Relaxed crystal structures

LaY2Pt9 (R-3m), relaxed in r2SCAN:
{"group": "R-3m", "cell": {"a": 5.412, "c": 26.425}, "sites": [["La", "3a", 0, 0, 0], ["Y", "6c", 0, 0, 0.1406], ["Pt", "3b", 0, 0, 0.5], ["Pt", "6c", 0, 0, 0.3329], ["Pt", "18h", 0.1642, 0.8358, 0.2474]]}

UCo3 (R-3m), relaxed in r2SCAN:
{"group": "R-3m", "cell": {"a": 4.775, "c": 25.173}, "sites": [["U", "3a", 0, 0, 0], ["U", "6c", 0, 0, 0.1388], ["Co", "3b", 0, 0, 0.5], ["Co", "6c", 0, 0, 0.3337], ["Co", "18h", 0.1663, 0.8337, 0.415]]}

CeIr3 (R-3m), relaxed in r2SCAN:
{"group": "R-3m", "cell": {"a": 5.291, "c": 26.413}, "sites": [["Ce", "3a", 0, 0, 0], ["Ce", "6c", 0, 0, 0.1384], ["Ir", "3b", 0, 0, 0.5], ["Ir", "6c", 0, 0, 0.3333], ["Ir", "18h", 0.1663, 0.8337, 0.2511]]}
